Relaxed surfaces of Mg4TeSe3 (P-43m)

Miller indices refer to the conventional cell with roughly a = 6.0 Å. A slab's termination, or an adsorbate's site, needn't be the most stable one. Unless it was free, the lattice is the bulk crystal's, which may come from another functional.

A (110) slab (24 Mg, 18 Se and 6 Te atoms), relaxed in r2SCAN+rVV10:
48
Lattice="8.5637 0 0 0 12.1109 0 0 0 27.1655" pbc="T T F"
Se 0.584 2.609 7.57
Se 7.979 8.665 7.57
Mg 1.591 4.653 8.438
Mg 6.973 10.709 8.438
Te 4.737 0.191 8.983
Te 3.826 6.247 8.983
Mg 2.112 1.358 9.167
Mg 6.451 7.413 9.167
Mg 7.244 1.873 9.328
Mg 1.32 7.928 9.328
Se 8.394 5.878 9.687
Se 0.17 11.934 9.687
Mg 4.24 4.663 11.341
Mg 4.323 10.718 11.341
Se 2.262 2.956 11.355
Se 6.37 3.125 11.443
Se 6.302 9.012 11.355
Se 2.194 9.18 11.443
Mg 0.058 4.327 11.627
Mg 8.506 10.382 11.627
Te 8.497 0.154 13.583
Mg 2.306 1.574 13.583
Mg 6.208 1.665 13.583
Se 4.277 6.013 13.583
Te 0.067 6.21 13.583
Mg 6.258 7.63 13.583
Mg 2.356 7.721 13.583
Se 4.287 12.068 13.583
Mg 0.058 4.327 15.538
Mg 8.506 10.382 15.538
Se 6.37 3.125 15.722
Se 2.194 9.18 15.722
Se 2.262 2.956 15.811
Mg 4.24 4.663 15.824
Se 6.302 9.012 15.811
Mg 4.323 10.718 15.824
Se 8.394 5.878 17.479
Se 0.17 11.934 17.479
Mg 7.244 1.873 17.837
Mg 1.32 7.928 17.837
Mg 2.112 1.358 17.998
Mg 6.451 7.413 17.998
Te 4.737 0.191 18.183
Te 3.826 6.247 18.183
Mg 1.591 4.653 18.728
Mg 6.973 10.709 18.728
Se 0.584 2.609 19.596
Se 7.979 8.665 19.596

A (331) slab (32 Mg, 24 Se and 8 Te atoms), relaxed in r2SCAN+rVV10 with the first 27 atoms held:
64
Lattice="8.5637 0 0 4.2818 18.6641 0 0 0 24.4655" pbc="T T F"
Mg 2.232 2.393 9.997
Mg 6.332 2.393 9.997
Mg 4.282 11.83 10.115
Se 4.282 3.929 10.359
Te 8.564 3.929 10.359
Se 6.423 13.261 10.359
Se 10.705 13.261 10.359
Mg 8.564 17.765 11.328
Mg 2.232 8.287 11.387
Mg 6.332 8.287 11.387
Mg 4.282 17.723 11.505
Se 2.141 0.491 11.749
Se 6.423 0.491 11.749
Se 4.282 9.823 11.749
Te 8.564 9.823 11.749
Mg 4.282 4.995 12.717
Mg 6.332 14.181 12.776
Mg 10.795 14.181 12.776
Mg 8.564 4.953 12.894
Se 2.141 6.385 13.138
Se 6.423 6.385 13.138
Se 4.282 15.717 13.138
Te 8.564 15.717 13.138
Mg 4.282 10.889 14.106
Mg 2.05 1.411 14.165
Mg 6.514 1.411 14.165
Mg 8.564 10.847 14.283
Te 4.282 11.238 7.346
Se 2.211 1.788 7.49
Se 6.352 1.788 7.49
Se 8.564 11.044 7.502
Mg 4.282 0.455 7.689
Mg 8.564 0.712 7.743
Mg 6.468 9.798 7.847
Mg 10.66 9.798 7.847
Te 4.282 16.808 8.692
Se 2.209 7.44 8.825
Se 6.355 7.44 8.825
Se 8.564 16.836 8.814
Mg 4.282 6.023 9.079
Mg 8.564 6.32 9.233
Mg 6.524 15.503 9.397
Mg 10.603 15.503 9.397
Mg 8.564 11.893 9.931
Se 8.564 2.936 14.412
Se 6.42 12.273 14.381
Se 10.708 12.273 14.381
Te 4.282 2.951 14.472
Mg 2.059 7.531 15.708
Mg 6.505 7.531 15.708
Mg 4.282 16.862 15.747
Se 6.386 18.233 15.825
Se 10.741 18.233 15.825
Se 8.564 8.95 15.858
Mg 8.564 16.964 15.876
Te 4.282 9.055 16.079
Mg 8.564 4.379 16.548
Mg 6.468 13.719 16.506
Mg 10.659 13.719 16.506
Mg 4.282 4.653 16.651
Se 8.564 14.789 17.23
Se 2.063 5.515 17.286
Se 6.5 5.515 17.286
Te 4.282 14.782 17.598

A (211) slab (20 Mg, 15 Se and 5 Te atoms), relaxed in r2SCAN+rVV10 with the first 12 atoms held:
40
Lattice="8.5637 0 0 0 10.4883 0 0 0 26.7331" pbc="T T F"
Mg 2.05 2.585 12.104
Mg 6.514 2.585 12.104
Se 2.141 0 12.157
Se 6.423 0 12.157
Se 0 3.496 13.393
Te 4.282 3.496 13.393
Mg 4.282 6.229 13.393
Mg 0 6.081 13.498
Se 2.141 6.992 14.629
Se 6.423 6.992 14.629
Mg 2.232 9.577 14.576
Mg 6.332 9.577 14.576
Se 2.149 6.818 7.079
Mg 2.026 9.164 7.712
Te 4.503 10.287 8.203
Se 8.51 10.455 8.426
Mg 0.077 2.368 8.827
Mg 4.245 2.321 8.932
Mg 2.249 6.127 9.385
Se 6.443 3.483 9.615
Se 2.15 3.511 9.697
Mg 6.273 5.992 10.062
Te 0.048 6.984 10.9
Se 4.184 7.02 10.95
Mg 4.293 9.627 10.864
Mg 8.552 9.751 10.855
Mg 8.404 2.854 15.797
Se 4.281 10.469 15.882
Mg 4.442 2.589 16.008
Te 8.563 10.456 16.109
Se 2.145 3.457 16.849
Mg 2.162 6.046 17.119
Mg 6.462 5.954 17.082
Se 6.467 3.38 17.243
Mg 1.441 1.509 18.136
Mg 3.882 9.312 18.124
Se 0.02 6.497 18.375
Mg 0.475 8.86 18.419
Te 4.342 6.765 18.643
Se 2.123 10.268 19.702
